Relaxed structures from a DFT study of C on P's site in InP (F-43m)

They can include metastable forms, forms that only their symmetry keeps from distorting, and reference structures, such as a clean host or a free molecule. Many lattices were held, and may come from another functional. Learned potentials proposed many of the starting structures, and made any amorphous part.

A supercell with the defect (1 C, 32 In and 31 P atoms, charge -1), relaxed in r2SCAN:
64
Lattice="0 0 11.8134 0 11.8135 0 -11.8135 0 0" pbc="T T T"
In -5.882 0.026 0.008
In -0.002 0.02 -0.001
In -5.886 5.903 0.001
In -8.885 8.836 0.01
In -2.951 8.838 0.002
In -2.768 3.139 0.188
In -0.188 5.717 0.19
P -10.385 1.526 1.492
P -4.383 1.522 1.46
P -7.383 4.428 1.479
C -1.481 4.431 1.476
P -10.384 7.336 1.46
P -4.381 7.333 1.5
P -7.382 10.337 1.476
P -1.476 10.336 1.478
In -0.193 3.143 2.763
In -2.768 5.718 2.766
In -8.886 0.028 2.936
In -5.883 8.84 2.939
In -2.956 0.019 2.952
In -5.89 2.954 2.952
In -8.879 5.91 2.951
In -0.003 8.842 2.951
P -7.384 1.478 4.428
P -1.463 1.525 4.382
P -10.385 4.415 4.38
P -4.383 4.446 4.384
P -1.494 7.335 4.382
P -7.38 7.38 4.427
P -10.341 10.339 4.425
P -4.425 10.334 4.429
In -5.908 0 5.907
In -0.016 0.027 5.879
In -8.887 2.97 5.878
In -2.957 2.955 5.889
In -5.882 5.899 5.881
In -0.003 5.908 5.885
In -2.942 8.837 5.88
In -8.867 8.86 5.901
P -10.341 1.481 7.381
P -4.426 1.478 7.386
P -7.382 4.43 7.383
P -1.475 4.428 7.384
P -10.34 7.378 7.385
P -4.42 7.376 7.385
P -7.383 10.331 7.388
P -1.475 10.335 7.384
In -8.867 0.003 8.86
In -2.942 0.025 8.883
In -5.885 2.966 8.88
In -0.003 2.954 8.878
In -8.886 5.896 8.883
In -2.952 5.903 8.881
In -0.014 8.835 8.884
In -5.902 8.855 8.864
P -7.382 1.479 10.34
P -7.382 7.375 10.344
P -10.341 10.333 10.342
P -4.42 10.334 10.344
P -1.493 1.523 10.385
P -10.384 4.446 10.384
P -4.381 4.405 10.386
P -1.453 7.331 10.387
In -8.879 2.956 11.81

A supercell with the defect (1 C, 32 In and 31 P atoms, charge -1), relaxed in HSE06:
64
Lattice="0 0 11.8134 0 11.8135 0 -11.8135 0 0" pbc="T T T"
In -5.882 0.025 0.01
In -5.885 5.903 0.001
In -8.885 8.835 0.012
In -2.951 8.837 0.002
In -2.766 3.141 0.191
In -0.189 5.716 0.19
P -10.386 1.526 1.492
P -4.383 1.523 1.461
P -7.385 4.429 1.477
C -1.481 4.432 1.474
P -10.385 7.336 1.461
P -4.38 7.332 1.499
P -7.382 10.336 1.478
P -1.476 10.336 1.476
In -0.195 3.144 2.762
In -2.766 5.715 2.765
In -8.887 0.028 2.937
In -5.882 8.836 2.94
In -2.955 0.018 2.951
In -5.89 2.955 2.951
In -8.88 5.91 2.952
In -0.005 8.841 2.952
P -7.385 1.48 4.427
P -1.462 1.524 4.381
P -10.386 4.415 4.381
P -4.383 4.444 4.383
P -1.495 7.335 4.383
P -7.381 7.379 4.427
P -10.341 10.338 4.424
P -4.425 10.334 4.427
In -5.907 0.002 5.904
In -0.014 0.027 5.88
In -8.887 2.97 5.879
In -2.955 2.954 5.887
In -5.881 5.896 5.881
In -0.003 5.907 5.886
In -2.942 8.837 5.881
In -8.866 8.86 5.902
P -10.341 1.483 7.381
P -4.425 1.478 7.386
P -7.383 4.43 7.384
P -1.478 4.429 7.383
P -10.341 7.378 7.385
P -4.421 7.376 7.384
P -7.383 10.334 7.386
P -1.475 10.336 7.384
In -8.866 0.005 8.86
In -2.942 0.026 8.884
In -5.884 2.965 8.882
In -0.005 2.955 8.878
In -8.886 5.896 8.885
In -2.952 5.904 8.882
In -0.012 8.836 8.883
In -5.902 8.857 8.863
P -7.381 1.479 10.341
P -7.382 7.376 10.344
P -10.339 10.334 10.341
P -4.421 10.336 10.343
P -1.493 1.524 10.386
P -10.385 4.446 10.384
P -4.38 4.406 10.386
P -1.453 7.333 10.386
In -0.001 0.019 11.812
In -8.881 2.954 11.81

A supercell with the defect (1 C, 32 In and 31 P atoms, charge -1), relaxed in PBEsol:
64
Lattice="0 0 11.8134 0 11.8135 0 -11.8135 0 0" pbc="T T T"
In -5.882 0.026 0.008
In -5.883 5.902 0.003
In -8.886 8.834 0.011
In -2.951 8.837 0.003
In -2.765 3.139 0.192
In -0.19 5.715 0.192
P -10.387 1.529 1.492
P -4.382 1.525 1.46
P -7.384 4.429 1.478
C -1.482 4.432 1.473
P -10.388 7.334 1.46
P -4.376 7.329 1.503
P -7.382 10.336 1.476
P -1.477 10.337 1.478
In -0.196 3.146 2.759
In -2.765 5.713 2.766
In -8.886 0.028 2.935
In -5.882 8.838 2.939
In -2.956 0.019 2.952
In -5.89 2.954 2.952
In -8.88 5.912 2.952
In -0.005 8.842 2.952
P -7.386 1.48 4.427
P -1.461 1.528 4.378
P -10.388 4.415 4.377
P -4.381 4.446 4.382
P -1.496 7.332 4.38
P -7.38 7.381 4.427
P -10.341 10.339 4.424
P -4.425 10.335 4.427
In -5.909 0.001 5.906
In -0.015 0.028 5.878
In -8.887 2.973 5.878
In -2.955 2.954 5.887
In -5.881 5.898 5.881
In -0.004 5.907 5.885
In -2.942 8.837 5.88
In -8.867 8.86 5.902
P -10.342 1.484 7.38
P -4.425 1.478 7.385
P -7.382 4.431 7.384
P -1.477 4.428 7.384
P -10.341 7.376 7.385
P -4.419 7.375 7.386
P -7.383 10.332 7.388
P -1.475 10.336 7.383
In -8.867 0.005 8.859
In -2.942 0.025 8.883
In -5.882 2.966 8.881
In -0.005 2.954 8.879
In -8.886 5.895 8.885
In -2.951 5.903 8.884
In -0.013 8.836 8.882
In -5.902 8.855 8.864
P -7.381 1.48 10.34
P -7.382 7.374 10.345
P -10.34 10.333 10.342
P -4.42 10.335 10.345
P -1.496 1.525 10.387
P -10.388 4.446 10.386
P -4.377 4.402 10.39
P -1.449 7.331 10.389
In -0.001 0.02 11.812
In -8.879 2.955 11.809

A supercell with the defect (1 C, 32 In and 31 P atoms, charge -1), relaxed in RPBE:
64
Lattice="0 0 11.8134 0 11.8135 0 -11.8135 0 0" pbc="T T T"
In -5.882 0.024 0.01
In -5.884 5.902 0.002
In -8.884 8.835 0.012
In -2.951 8.836 0.002
In -2.768 3.137 0.189
In -0.186 5.718 0.189
P -10.387 1.527 1.494
P -4.383 1.523 1.458
P -7.385 4.429 1.478
C -1.481 4.432 1.474
P -10.385 7.335 1.458
P -4.378 7.33 1.503
P -7.382 10.336 1.478
P -1.476 10.336 1.477
In -0.194 3.143 2.763
In -2.769 5.717 2.769
In -8.887 0.029 2.935
In -5.883 8.838 2.939
In -2.956 0.018 2.951
In -5.891 2.955 2.951
In -8.88 5.911 2.952
In -0.005 8.842 2.952
P -7.385 1.479 4.428
P -1.459 1.526 4.38
P -10.388 4.412 4.379
P -4.383 4.448 4.383
P -1.498 7.334 4.382
P -7.38 7.38 4.428
P -10.341 10.339 4.424
P -4.425 10.334 4.428
In -5.908 0.001 5.904
In -0.016 0.028 5.879
In -8.887 2.972 5.878
In -2.956 2.954 5.888
In -5.882 5.897 5.882
In -0.003 5.908 5.886
In -2.942 8.837 5.882
In -8.866 8.861 5.902
P -10.341 1.483 7.38
P -4.426 1.477 7.386
P -7.382 4.43 7.384
P -1.477 4.429 7.383
P -10.34 7.378 7.385
P -4.42 7.375 7.386
P -7.383 10.333 7.387
P -1.475 10.336 7.384
In -8.867 0.005 8.859
In -2.941 0.025 8.883
In -5.885 2.966 8.881
In -0.005 2.955 8.878
In -8.885 5.896 8.884
In -2.952 5.903 8.884
In -0.013 8.837 8.883
In -5.902 8.856 8.863
P -7.381 1.478 10.34
P -7.38 7.375 10.345
P -10.338 10.334 10.341
P -4.42 10.334 10.344
P -1.496 1.524 10.386
P -10.386 4.449 10.384
P -4.379 4.4 10.388
P -1.448 7.331 10.388
In -0.001 0.019 11.811
In -8.88 2.955 11.809
